Relaxed crystal structures

RbCaSb (P4/nmm), relaxed in r2SCAN+rVV10:
{"group": "P4/nmm", "origin": 2, "cell": {"a": 5.354, "c": 8.434}, "sites": [["Ca", "2a", 0.75, 0.25, 0], ["Sb", "2c", 0.25, 0.25, 0.1971], ["Rb", "2c", 0.25, 0.25, 0.6349]]}

RbMgSb (P4/nmm), relaxed in r2SCAN+rVV10:
{"group": "P4/nmm", "origin": 2, "cell": {"a": 4.865, "c": 8.477}, "sites": [["Mg", "2a", 0.75, 0.25, 0], ["Sb", "2c", 0.25, 0.25, 0.1907], ["Rb", "2c", 0.25, 0.25, 0.6456]]}

RbCaBi (P4/nmm), relaxed in r2SCAN+rVV10:
{"group": "P4/nmm", "origin": 2, "cell": {"a": 5.421, "c": 8.584}, "sites": [["Ca", "2a", 0.75, 0.25, 0], ["Bi", "2c", 0.25, 0.25, 0.2009], ["Rb", "2c", 0.25, 0.25, 0.6363]]}

Rb2S (P63/mmc), relaxed in r2SCAN:
{"group": "P6_3/mmc", "cell": {"a": 5.537, "c": 7.392}, "sites": [["Rb", "2a", 0, 0, 0], ["Rb", "2d", "1/3", "2/3", 0.75], ["S", "2c", "1/3", "2/3", 0.25]]}

Rb2S (Pnma), relaxed in r2SCAN+rVV10:
{"group": "Pnma", "cell": {"a": 8.143, "b": 5.065, "c": 9.916}, "sites": [["S", "4c", 0.2473, 0.25, 0.1111], ["Rb", "4c", 0.15, 0.25, 0.4257], ["Rb", "4c", 0.0254, 0.25, 0.8242]]}

RbNaS (P63/mmc), relaxed in r2SCAN+rVV10:
{"group": "P6_3/mmc", "cell": {"a": 4.723, "c": 8.676}, "sites": [["Rb", "2a", 0, 0, 0], ["Na", "2d", "1/3", "2/3", 0.75], ["S", "2c", "1/3", "2/3", 0.25]]}
